Relaxed structures from a DFT study of the reaction Ge (adatom) + As (top layer) → Ge (top layer) + As (adatom) (incorporation of an adatom) on clean Si(001)-2×1, with its top layer of As

They can include metastable forms and reference structures, such as a clean host or a free molecule. Learned potentials proposed many of the starting structures, and made any amorphous part.

A slab (As16GeH32Si96), relaxed in r2SCAN+rVV10 with the first 64 atoms held:
145
Lattice="15.3748 0 0 0 15.3748 0 0 0 22.5" pbc="T T F"
H 1.922 0.789 6
H 5.766 0.789 6
H 9.609 0.789 6
H 13.453 0.789 6
H 1.922 3.055 6
H 5.766 3.055 6
H 9.609 3.055 6
H 13.453 3.055 6
H 1.922 4.633 6
H 5.766 4.633 6
H 9.609 4.633 6
H 13.453 4.633 6
H 1.922 6.899 6
H 5.766 6.899 6
H 9.609 6.899 6
H 13.453 6.899 6
H 1.922 8.476 6
H 5.766 8.476 6
H 9.609 8.476 6
H 13.453 8.476 6
H 1.922 10.742 6
H 5.766 10.742 6
H 9.609 10.742 6
H 13.453 10.742 6
H 1.922 12.32 6
H 5.766 12.32 6
H 9.609 12.32 6
H 13.453 12.32 6
H 1.922 14.586 6
H 5.766 14.586 6
H 9.609 14.586 6
H 13.453 14.586 6
Si 1.922 1.922 6.968
Si 5.766 1.922 6.968
Si 9.609 1.922 6.968
Si 13.453 1.922 6.968
Si 1.922 5.766 6.968
Si 5.766 5.766 6.968
Si 9.609 5.766 6.968
Si 13.453 5.766 6.968
Si 1.922 9.609 6.968
Si 5.766 9.609 6.968
Si 9.609 9.609 6.968
Si 13.453 9.609 6.968
Si 1.922 13.453 6.968
Si 5.766 13.453 6.968
Si 9.609 13.453 6.968
Si 13.453 13.453 6.968
Si 0 1.922 8.327
Si 3.844 1.922 8.327
Si 7.687 1.922 8.327
Si 11.531 1.922 8.327
Si 0 5.766 8.327
Si 3.844 5.766 8.327
Si 7.687 5.766 8.327
Si 11.531 5.766 8.327
Si 0 9.609 8.327
Si 3.844 9.609 8.327
Si 7.687 9.609 8.327
Si 11.531 9.609 8.327
Si 0 13.453 8.327
Si 3.844 13.453 8.327
Si 7.687 13.453 8.327
Si 11.531 13.453 8.327
Si 3.887 0 9.683
Si 7.643 0 9.682
Si 11.576 0 9.683
Si 15.332 0 9.683
Si 3.879 3.839 9.673
Si 7.656 3.848 9.692
Si 11.562 3.847 9.692
Si 15.34 3.838 9.672
Si 3.886 7.687 9.683
Si 7.646 7.689 9.69
Si 11.573 7.689 9.69
Si 15.333 7.687 9.682
Si 3.879 11.535 9.674
Si 7.658 11.526 9.694
Si 11.56 11.526 9.694
Si 15.339 11.535 9.674
Si 1.922 0 10.932
Si 9.609 0.002 10.93
Si 1.922 3.843 10.931
Si 1.922 7.686 10.934
Si 1.922 11.531 10.933
Si 9.609 3.882 10.979
Si 9.609 7.695 10.951
Si 9.609 11.489 10.987
Si 5.754 3.829 11.123
Si 13.465 3.828 11.123
Si 13.457 7.684 11.15
Si 5.756 11.546 11.126
Si 13.462 11.546 11.126
Si 5.764 0.002 11.151
Si 13.454 0.002 11.151
Si 5.761 7.684 11.15
Si 1.922 1.922 12.227
Si 9.609 1.928 12.231
Si 1.922 5.764 12.23
Si 1.922 9.609 12.229
Si 1.922 13.453 12.227
Si 9.609 13.451 12.228
Si 9.609 5.815 12.304
Si 9.61 9.562 12.331
Si 5.745 5.732 12.532
Si 13.474 5.732 12.531
Si 5.728 9.637 12.531
Si 13.49 9.637 12.531
Si 5.762 1.924 12.562
Si 13.457 1.924 12.562
Si 5.761 13.455 12.562
Si 13.458 13.454 12.562
Si 0.172 1.923 13.742
Si 3.671 1.923 13.742
Si 7.855 1.927 13.742
Si 11.363 1.926 13.741
Si 0.169 5.763 13.738
Si 3.675 5.762 13.737
Si 0.175 9.609 13.745
Si 3.668 9.609 13.745
Si 0.172 13.453 13.743
Si 3.671 13.452 13.743
Si 7.854 13.464 13.738
Si 11.364 13.464 13.738
Si 7.786 5.755 13.752
Si 11.433 5.754 13.751
Si 7.765 9.623 13.771
Si 11.454 9.621 13.772
As 0.644 0.001 15.169
As 3.2 0 15.168
As 8.331 0.006 15.17
As 10.887 0.005 15.17
As 0.644 3.844 15.168
As 3.2 3.844 15.168
As 8.328 3.846 15.17
As 10.891 3.846 15.17
As 0.636 7.684 15.166
As 3.208 7.683 15.165
As 7.525 7.661 15.206
As 11.694 7.659 15.207
As 0.644 11.532 15.171
As 3.2 11.531 15.171
As 8.329 11.548 15.188
As 10.89 11.548 15.188
Ge 9.61 8.582 16.138

A slab (As16GeH32Si96), relaxed in r2SCAN+rVV10 with the first 64 atoms held:
145
Lattice="15.3748 0 0 0 15.3748 0 0 0 22.5" pbc="T T F"
H 1.922 0.789 6
H 5.766 0.789 6
H 9.609 0.789 6
H 13.453 0.789 6
H 1.922 3.055 6
H 5.766 3.055 6
H 9.609 3.055 6
H 13.453 3.055 6
H 1.922 4.633 6
H 5.766 4.633 6
H 9.609 4.633 6
H 13.453 4.633 6
H 1.922 6.899 6
H 5.766 6.899 6
H 9.609 6.899 6
H 13.453 6.899 6
H 1.922 8.476 6
H 5.766 8.476 6
H 9.609 8.476 6
H 13.453 8.476 6
H 1.922 10.742 6
H 5.766 10.742 6
H 9.609 10.742 6
H 13.453 10.742 6
H 1.922 12.32 6
H 5.766 12.32 6
H 9.609 12.32 6
H 13.453 12.32 6
H 1.922 14.586 6
H 5.766 14.586 6
H 9.609 14.586 6
H 13.453 14.586 6
Si 1.922 1.922 6.968
Si 5.766 1.922 6.968
Si 9.609 1.922 6.968
Si 13.453 1.922 6.968
Si 1.922 5.766 6.968
Si 5.766 5.766 6.968
Si 9.609 5.766 6.968
Si 13.453 5.766 6.968
Si 1.922 9.609 6.968
Si 5.766 9.609 6.968
Si 9.609 9.609 6.968
Si 13.453 9.609 6.968
Si 1.922 13.453 6.968
Si 5.766 13.453 6.968
Si 9.609 13.453 6.968
Si 13.453 13.453 6.968
Si 0 1.922 8.327
Si 3.844 1.922 8.327
Si 7.687 1.922 8.327
Si 11.531 1.922 8.327
Si 0 5.766 8.327
Si 3.844 5.766 8.327
Si 7.687 5.766 8.327
Si 11.531 5.766 8.327
Si 0 9.609 8.327
Si 3.844 9.609 8.327
Si 7.687 9.609 8.327
Si 11.531 9.609 8.327
Si 0 13.453 8.327
Si 3.844 13.453 8.327
Si 7.687 13.453 8.327
Si 11.531 13.453 8.327
Si 3.892 0 9.682
Si 7.647 0 9.68
Si 11.59 0 9.672
Si 15.344 0.001 9.678
Si 3.89 3.842 9.678
Si 7.649 3.843 9.68
Si 11.598 3.838 9.668
Si 15.345 3.844 9.683
Si 3.896 7.688 9.696
Si 7.644 7.687 9.692
Si 11.554 7.693 9.706
Si 15.332 7.687 9.685
Si 3.86 11.541 9.667
Si 7.638 11.532 9.683
Si 11.54 11.519 9.707
Si 15.32 11.532 9.682
Si 1.93 0.005 10.934
Si 9.635 3.813 10.899
Si 1.934 3.852 10.938
Si 1.923 7.692 10.937
Si 1.908 11.536 10.933
Si 9.625 15.357 10.907
Si 9.585 7.68 10.984
Si 9.569 11.474 10.989
Si 5.77 0.008 11.15
Si 13.469 0.002 11.137
Si 5.767 3.85 11.141
Si 13.468 3.841 11.145
Si 13.441 11.531 11.148
Si 5.736 11.575 11.105
Si 5.783 7.704 11.176
Si 13.451 7.689 11.154
Si 1.937 1.928 12.23
Si 9.635 1.899 12.206
Si 9.649 5.709 12.211
Si 1.941 5.773 12.239
Si 1.902 9.616 12.232
Si 9.625 13.446 12.212
Si 1.931 13.458 12.23
Si 9.511 9.561 12.369
Si 5.724 9.688 12.517
Si 5.775 1.929 12.561
Si 13.475 1.918 12.557
Si 5.775 5.754 12.576
Si 13.479 5.759 12.561
Si 13.445 9.613 12.57
Si 5.777 13.466 12.567
Si 13.472 13.462 12.551
Si 0.186 1.927 13.744
Si 3.686 1.929 13.747
Si 7.883 1.877 13.717
Si 11.384 1.905 13.725
Si 7.882 5.512 13.695
Si 11.398 5.744 13.745
Si 0.186 5.774 13.749
Si 3.665 9.633 13.73
Si 0.179 13.459 13.742
Si 3.682 13.459 13.746
Si 7.889 13.517 13.735
Si 11.387 13.47 13.715
Si 3.693 5.777 13.76
Si 0.158 9.611 13.754
Si 11.362 9.625 13.77
Si 7.675 9.853 13.89
Ge 8.514 7.4 14.992
As 0.652 0.005 15.171
As 3.209 0.006 15.172
As 8.347 0.017 15.163
As 10.909 -0.001 15.16
As 8.375 3.715 15.186
As 0.652 3.848 15.174
As 3.209 3.849 15.177
As 10.934 3.808 15.17
As 0.643 7.692 15.173
As 3.231 7.712 15.168
As 11.003 7.669 15.189
As 0.637 11.541 15.172
As 3.197 11.538 15.171
As 10.971 11.587 15.173
As 8.428 11.703 15.22
As 6.605 8.547 15.552

A slab (As16GeH32Si96), relaxed in r2SCAN+rVV10 with the first 64 atoms held:
145
Lattice="15.3748 0 0 0 15.3748 0 0 0 22.5" pbc="T T F"
H 1.922 0.789 6
H 5.766 0.789 6
H 9.609 0.789 6
H 13.453 0.789 6
H 1.922 3.055 6
H 5.766 3.055 6
H 9.609 3.055 6
H 13.453 3.055 6
H 1.922 4.633 6
H 5.766 4.633 6
H 9.609 4.633 6
H 13.453 4.633 6
H 1.922 6.899 6
H 5.766 6.899 6
H 9.609 6.899 6
H 13.453 6.899 6
H 1.922 8.476 6
H 5.766 8.476 6
H 9.609 8.476 6
H 13.453 8.476 6
H 1.922 10.742 6
H 5.766 10.742 6
H 9.609 10.742 6
H 13.453 10.742 6
H 1.922 12.32 6
H 5.766 12.32 6
H 9.609 12.32 6
H 13.453 12.32 6
H 1.922 14.586 6
H 5.766 14.586 6
H 9.609 14.586 6
H 13.453 14.586 6
Si 1.922 1.922 6.968
Si 5.766 1.922 6.968
Si 9.609 1.922 6.968
Si 13.453 1.922 6.968
Si 1.922 5.766 6.968
Si 5.766 5.766 6.968
Si 9.609 5.766 6.968
Si 13.453 5.766 6.968
Si 1.922 9.609 6.968
Si 5.766 9.609 6.968
Si 9.609 9.609 6.968
Si 13.453 9.609 6.968
Si 1.922 13.453 6.968
Si 5.766 13.453 6.968
Si 9.609 13.453 6.968
Si 13.453 13.453 6.968
Si 0 1.922 8.327
Si 3.844 1.922 8.327
Si 7.687 1.922 8.327
Si 11.531 1.922 8.327
Si 0 5.766 8.327
Si 3.844 5.766 8.327
Si 7.687 5.766 8.327
Si 11.531 5.766 8.327
Si 0 9.609 8.327
Si 3.844 9.609 8.327
Si 7.687 9.609 8.327
Si 11.531 9.609 8.327
Si 0 13.453 8.327
Si 3.844 13.453 8.327
Si 7.687 13.453 8.327
Si 11.531 13.453 8.327
Si 3.892 -0.001 9.682
Si 7.646 0 9.68
Si 11.59 0 9.672
Si 15.344 -0.002 9.678
Si 3.861 3.834 9.667
Si 7.638 3.843 9.683
Si 15.319 3.843 9.682
Si 11.54 3.856 9.706
Si 3.896 7.687 9.696
Si 7.644 7.687 9.692
Si 11.554 7.682 9.706
Si 15.332 7.687 9.685
Si 3.891 11.533 9.678
Si 7.649 11.532 9.68
Si 11.598 11.536 9.668
Si 15.345 11.531 9.683
Si 9.624 0.018 10.907
Si 1.908 3.839 10.933
Si 1.924 7.683 10.937
Si 1.933 11.523 10.937
Si 9.635 11.562 10.899
Si 1.93 15.37 10.934
Si 9.569 3.901 10.989
Si 9.585 7.695 10.984
Si 5.736 3.8 11.106
Si 13.441 3.844 11.149
Si 5.767 11.525 11.142
Si 13.468 11.534 11.145
Si 13.469 15.372 11.137
Si 5.783 7.671 11.176
Si 13.45 7.685 11.154
Si 5.77 15.367 11.151
Si 1.931 1.917 12.229
Si 9.625 1.929 12.212
Si 1.903 5.759 12.232
Si 1.941 9.602 12.238
Si 9.648 9.666 12.212
Si 1.936 13.447 12.229
Si 9.634 13.475 12.205
Si 9.511 5.813 12.369
Si 5.726 5.688 12.519
Si 5.777 1.909 12.568
Si 13.473 1.912 12.551
Si 13.445 5.761 12.571
Si 5.775 9.621 12.577
Si 13.478 9.616 12.562
Si 5.775 13.446 12.562
Si 13.475 13.457 12.558
Si 0.18 1.916 13.741
Si 3.682 1.916 13.746
Si 7.89 1.858 13.735
Si 11.387 1.905 13.715
Si 3.665 5.741 13.731
Si 0.186 9.601 13.748
Si 11.397 9.631 13.746
Si 7.882 9.861 13.695
Si 0.186 13.449 13.744
Si 3.685 13.446 13.747
Si 7.884 13.498 13.718
Si 11.383 13.468 13.724
Si 11.361 5.748 13.77
Si 0.159 5.764 13.753
Si 3.692 9.599 13.759
Si 7.676 5.52 13.892
Ge 8.515 7.974 14.995
As 10.91 0 15.159
As 8.428 3.67 15.222
As 0.636 3.834 15.172
As 3.195 3.836 15.172
As 10.971 3.787 15.174
As 0.644 7.683 15.173
As 3.229 7.663 15.168
As 11.001 7.705 15.19
As 0.651 11.527 15.173
As 3.208 11.526 15.178
As 10.934 11.567 15.171
As 8.375 11.66 15.187
As 0.652 15.37 15.171
As 3.209 15.369 15.172
As 8.348 15.357 15.163
As 6.605 6.827 15.55

A slab (As16GeH32Si96), relaxed in r2SCAN+rVV10 with the first 64 atoms held:
145
Lattice="15.3748 0 0 0 15.3748 0 0 0 22.5" pbc="T T F"
H 1.922 0.789 6
H 5.766 0.789 6
H 9.609 0.789 6
H 13.453 0.789 6
H 1.922 3.055 6
H 5.766 3.055 6
H 9.609 3.055 6
H 13.453 3.055 6
H 1.922 4.633 6
H 5.766 4.633 6
H 9.609 4.633 6
H 13.453 4.633 6
H 1.922 6.899 6
H 5.766 6.899 6
H 9.609 6.899 6
H 13.453 6.899 6
H 1.922 8.476 6
H 5.766 8.476 6
H 9.609 8.476 6
H 13.453 8.476 6
H 1.922 10.742 6
H 5.766 10.742 6
H 9.609 10.742 6
H 13.453 10.742 6
H 1.922 12.32 6
H 5.766 12.32 6
H 9.609 12.32 6
H 13.453 12.32 6
H 1.922 14.586 6
H 5.766 14.586 6
H 9.609 14.586 6
H 13.453 14.586 6
Si 1.922 1.922 6.968
Si 5.766 1.922 6.968
Si 9.609 1.922 6.968
Si 13.453 1.922 6.968
Si 1.922 5.766 6.968
Si 5.766 5.766 6.968
Si 9.609 5.766 6.968
Si 13.453 5.766 6.968
Si 1.922 9.609 6.968
Si 5.766 9.609 6.968
Si 9.609 9.609 6.968
Si 13.453 9.609 6.968
Si 1.922 13.453 6.968
Si 5.766 13.453 6.968
Si 9.609 13.453 6.968
Si 13.453 13.453 6.968
Si 0 1.922 8.327
Si 3.844 1.922 8.327
Si 7.687 1.922 8.327
Si 11.531 1.922 8.327
Si 0 5.766 8.327
Si 3.844 5.766 8.327
Si 7.687 5.766 8.327
Si 11.531 5.766 8.327
Si 0 9.609 8.327
Si 3.844 9.609 8.327
Si 7.687 9.609 8.327
Si 11.531 9.609 8.327
Si 0 13.453 8.327
Si 3.844 13.453 8.327
Si 7.687 13.453 8.327
Si 11.531 13.453 8.327
Si 3.876 0.001 9.677
Si 7.627 0 9.67
Si 11.574 0 9.677
Si 15.328 0 9.681
Si 3.873 3.841 9.678
Si 7.624 3.839 9.67
Si 11.572 3.843 9.679
Si 15.326 3.843 9.68
Si 3.895 7.688 9.689
Si 7.67 7.692 9.713
Si 11.566 7.687 9.698
Si 15.321 7.687 9.697
Si 3.897 11.533 9.68
Si 7.671 11.523 9.7
Si 11.575 11.531 9.683
Si 15.356 11.54 9.667
Si 1.915 0.005 10.933
Si 1.911 3.848 10.934
Si 9.592 3.82 10.901
Si 1.923 7.69 10.932
Si 1.935 11.538 10.93
Si 9.595 15.361 10.899
Si 9.634 7.677 11.009
Si 9.636 11.481 10.981
Si 5.749 0.002 11.135
Si 13.45 0.009 11.147
Si 5.747 3.836 11.137
Si 13.45 3.85 11.147
Si 5.774 11.534 11.145
Si 13.478 11.58 11.106
Si 5.776 7.689 11.165
Si 13.432 7.695 11.178
Si 1.909 1.926 12.229
Si 9.585 1.9 12.197
Si 9.556 5.701 12.241
Si 1.906 5.77 12.232
Si 1.948 9.616 12.222
Si 1.915 13.459 12.228
Si 9.592 13.452 12.202
Si 9.678 9.581 12.37
Si 13.5 9.682 12.513
Si 5.749 13.464 12.55
Si 5.746 1.916 12.553
Si 13.444 1.926 12.563
Si 5.751 5.742 12.556
Si 13.438 5.751 12.595
Si 5.786 9.626 12.574
Si 13.443 13.471 12.569
Si 0.16 1.928 13.747
Si 3.661 1.925 13.741
Si 7.838 1.898 13.719
Si 11.333 1.866 13.71
Si 11.329 5.468 13.731
Si 3.666 5.764 13.734
Si 0.194 9.635 13.725
Si 3.692 9.618 13.742
Si 0.164 13.461 13.744
Si 3.667 13.461 13.74
Si 7.838 13.487 13.712
Si 11.327 13.534 13.727
Si 7.805 5.725 13.777
Si 0.161 5.77 13.757
Si 7.847 9.655 13.812
Si 11.5 9.948 13.843
As 10.624 7.329 14.998
As 0.637 0.006 15.172
As 3.194 0.005 15.17
As 8.308 0.004 15.154
As 10.872 0.02 15.16
As 10.836 3.671 15.203
As 0.64 3.847 15.178
As 3.197 3.847 15.169
As 8.274 3.773 15.174
As 0.647 7.71 15.16
As 3.214 7.69 15.158
As 0.651 11.539 15.169
As 3.209 11.54 15.168
As 8.256 11.63 15.183
As 10.799 11.754 15.236
Ge 8.187 7.666 15.252
As 12.609 8.465 15.288

A slab (As16GeH32Si96), relaxed in r2SCAN+rVV10 with the first 64 atoms held:
145
Lattice="15.3748 0 0 0 15.3748 0 0 0 22.5" pbc="T T F"
H 1.922 0.789 6
H 5.766 0.789 6
H 9.609 0.789 6
H 13.453 0.789 6
H 1.922 3.055 6
H 5.766 3.055 6
H 9.609 3.055 6
H 13.453 3.055 6
H 1.922 4.633 6
H 5.766 4.633 6
H 9.609 4.633 6
H 13.453 4.633 6
H 1.922 6.899 6
H 5.766 6.899 6
H 9.609 6.899 6
H 13.453 6.899 6
H 1.922 8.476 6
H 5.766 8.476 6
H 9.609 8.476 6
H 13.453 8.476 6
H 1.922 10.742 6
H 5.766 10.742 6
H 9.609 10.742 6
H 13.453 10.742 6
H 1.922 12.32 6
H 5.766 12.32 6
H 9.609 12.32 6
H 13.453 12.32 6
H 1.922 14.586 6
H 5.766 14.586 6
H 9.609 14.586 6
H 13.453 14.586 6
Si 1.922 1.922 6.968
Si 5.766 1.922 6.968
Si 9.609 1.922 6.968
Si 13.453 1.922 6.968
Si 1.922 5.766 6.968
Si 5.766 5.766 6.968
Si 9.609 5.766 6.968
Si 13.453 5.766 6.968
Si 1.922 9.609 6.968
Si 5.766 9.609 6.968
Si 9.609 9.609 6.968
Si 13.453 9.609 6.968
Si 1.922 13.453 6.968
Si 5.766 13.453 6.968
Si 9.609 13.453 6.968
Si 13.453 13.453 6.968
Si 0 1.922 8.327
Si 3.844 1.922 8.327
Si 7.687 1.922 8.327
Si 11.531 1.922 8.327
Si 0 5.766 8.327
Si 3.844 5.766 8.327
Si 7.687 5.766 8.327
Si 11.531 5.766 8.327
Si 0 9.609 8.327
Si 3.844 9.609 8.327
Si 7.687 9.609 8.327
Si 11.531 9.609 8.327
Si 0 13.453 8.327
Si 3.844 13.453 8.327
Si 7.687 13.453 8.327
Si 11.531 13.453 8.327
Si 3.89 0 9.685
Si 7.644 0 9.685
Si 11.574 0 9.681
Si 15.333 0 9.684
Si 3.898 3.841 9.682
Si 11.549 3.843 9.679
Si 15.347 3.837 9.667
Si 7.649 3.852 9.703
Si 3.894 7.687 9.689
Si 7.646 7.687 9.698
Si 11.556 7.687 9.684
Si 15.33 7.687 9.673
Si 3.898 11.533 9.682
Si 7.65 11.523 9.703
Si 11.549 11.532 9.679
Si 15.347 11.538 9.667
Si 1.923 0 10.933
Si 9.612 0 10.932
Si 1.934 3.835 10.925
Si 1.918 7.688 10.923
Si 1.934 11.54 10.925
Si 9.607 3.878 10.98
Si 9.604 7.687 10.967
Si 9.607 11.496 10.98
Si 13.452 0 11.145
Si 13.455 3.8 11.086
Si 13.447 7.687 11.121
Si 13.455 11.574 11.086
Si 5.766 0 11.158
Si 5.758 3.852 11.173
Si 5.765 7.687 11.178
Si 5.759 11.522 11.173
Si 1.924 1.921 12.232
Si 9.611 1.923 12.231
Si 1.925 5.762 12.212
Si 1.925 9.613 12.212
Si 1.925 13.455 12.232
Si 9.611 13.451 12.231
Si 9.6 5.801 12.318
Si 9.6 9.573 12.319
Si 13.44 5.706 12.457
Si 13.44 9.668 12.457
Si 5.771 1.922 12.579
Si 13.448 1.918 12.554
Si 5.766 5.772 12.608
Si 5.766 9.603 12.608
Si 5.772 13.452 12.579
Si 13.448 13.456 12.554
Si 0.112 5.667 13.639
Si 0.112 9.709 13.639
Si 0.161 1.918 13.734
Si 11.365 1.921 13.744
Si 11.457 5.721 13.732
Si 11.457 9.651 13.732
Si 0.162 13.458 13.734
Si 11.365 13.452 13.744
Si 3.672 1.922 13.75
Si 7.869 1.917 13.755
Si 3.631 5.777 13.784
Si 3.631 9.598 13.783
Si 3.672 13.453 13.75
Si 7.869 13.457 13.755
Si 7.833 5.805 13.858
Si 7.833 9.569 13.858
As 0.333 7.688 14.917
As 11.565 7.686 15.132
As 0.631 0 15.168
As 3.189 0 15.177
As 8.341 0 15.176
As 10.899 0 15.174
As 0.602 3.846 15.166
As 3.163 3.839 15.182
As 8.353 3.818 15.185
As 10.921 3.837 15.182
As 3.043 7.687 15.235
As 0.602 11.531 15.166
As 3.163 11.536 15.182
As 10.921 11.536 15.182
As 8.353 11.556 15.185
Ge 8.399 7.687 15.406
As 13.638 7.684 16.456

A slab (As16GeH32Si96, net moment 2 μB), relaxed in r2SCAN+rVV10 with the first 64 atoms held:
145
Lattice="15.3748 0 0 0 15.3748 0 0 0 22.5" pbc="T T F"
H 1.922 0.789 6
H 5.766 0.789 6
H 9.609 0.789 6
H 13.453 0.789 6
H 1.922 3.055 6
H 5.766 3.055 6
H 9.609 3.055 6
H 13.453 3.055 6
H 1.922 4.633 6
H 5.766 4.633 6
H 9.609 4.633 6
H 13.453 4.633 6
H 1.922 6.899 6
H 5.766 6.899 6
H 9.609 6.899 6
H 13.453 6.899 6
H 1.922 8.476 6
H 5.766 8.476 6
H 9.609 8.476 6
H 13.453 8.476 6
H 1.922 10.742 6
H 5.766 10.742 6
H 9.609 10.742 6
H 13.453 10.742 6
H 1.922 12.32 6
H 5.766 12.32 6
H 9.609 12.32 6
H 13.453 12.32 6
H 1.922 14.586 6
H 5.766 14.586 6
H 9.609 14.586 6
H 13.453 14.586 6
Si 1.922 1.922 6.968
Si 5.766 1.922 6.968
Si 9.609 1.922 6.968
Si 13.453 1.922 6.968
Si 1.922 5.766 6.968
Si 5.766 5.766 6.968
Si 9.609 5.766 6.968
Si 13.453 5.766 6.968
Si 1.922 9.609 6.968
Si 5.766 9.609 6.968
Si 9.609 9.609 6.968
Si 13.453 9.609 6.968
Si 1.922 13.453 6.968
Si 5.766 13.453 6.968
Si 9.609 13.453 6.968
Si 13.453 13.453 6.968
Si 0 1.922 8.327
Si 3.844 1.922 8.327
Si 7.687 1.922 8.327
Si 11.531 1.922 8.327
Si 0 5.766 8.327
Si 3.844 5.766 8.327
Si 7.687 5.766 8.327
Si 11.531 5.766 8.327
Si 0 9.609 8.327
Si 3.844 9.609 8.327
Si 7.687 9.609 8.327
Si 11.531 9.609 8.327
Si 0 13.453 8.327
Si 3.844 13.453 8.327
Si 7.687 13.453 8.327
Si 11.531 13.453 8.327
Si 3.888 0 9.683
Si 7.644 0 9.683
Si 11.576 0 9.682
Si 15.334 0 9.684
Si 3.888 3.843 9.683
Si 7.641 3.843 9.684
Si 11.568 3.845 9.685
Si 15.338 3.841 9.678
Si 3.894 7.687 9.689
Si 7.643 7.687 9.689
Si 11.565 7.687 9.688
Si 15.335 7.687 9.682
Si 3.888 11.532 9.683
Si 7.641 11.532 9.684
Si 11.568 11.53 9.685
Si 15.338 11.534 9.678
Si 1.923 0 10.934
Si 9.612 0 10.928
Si 1.923 3.844 10.934
Si 9.603 3.85 10.94
Si 1.925 7.687 10.934
Si 1.923 11.53 10.934
Si 9.603 11.525 10.94
Si 9.604 7.687 10.95
Si 13.455 0 11.15
Si 13.459 3.832 11.136
Si 13.453 7.687 11.143
Si 13.459 11.543 11.136
Si 5.765 0 11.151
Si 5.762 3.845 11.152
Si 5.77 7.687 11.168
Si 5.762 11.529 11.152
Si 1.924 1.922 12.23
Si 9.608 1.92 12.226
Si 1.925 5.767 12.232
Si 1.925 9.608 12.232
Si 1.924 13.453 12.23
Si 9.608 13.454 12.226
Si 9.554 5.764 12.253
Si 9.554 9.61 12.253
Si 13.481 5.752 12.542
Si 13.481 9.623 12.542
Si 5.768 1.921 12.565
Si 13.457 1.92 12.567
Si 5.784 5.755 12.578
Si 5.784 9.62 12.578
Si 5.768 13.454 12.565
Si 13.457 13.454 12.567
Si 0.174 1.921 13.744
Si 3.676 1.922 13.744
Si 7.86 1.914 13.743
Si 11.362 1.912 13.739
Si 11.383 5.665 13.676
Si 0.176 5.761 13.749
Si 3.681 5.764 13.739
Si 0.176 9.614 13.749
Si 3.681 9.61 13.739
Si 11.383 9.709 13.676
Si 0.174 13.454 13.744
Si 3.676 13.453 13.744
Si 7.86 13.461 13.743
Si 11.362 13.463 13.739
Si 7.835 5.799 13.825
Si 7.835 9.575 13.825
As 10.849 7.687 14.935
As 0.645 0 15.173
As 3.202 0 15.171
As 8.328 0 15.166
As 10.887 0 15.174
As 0.645 3.841 15.175
As 3.203 3.845 15.17
As 8.323 3.817 15.171
As 10.884 3.827 15.177
As 0.634 7.687 15.176
As 3.205 7.687 15.167
As 0.645 11.534 15.175
As 3.203 11.53 15.17
As 10.884 11.548 15.177
As 8.324 11.558 15.171
Ge 8.224 7.687 15.421
As 12.49 7.687 16.658
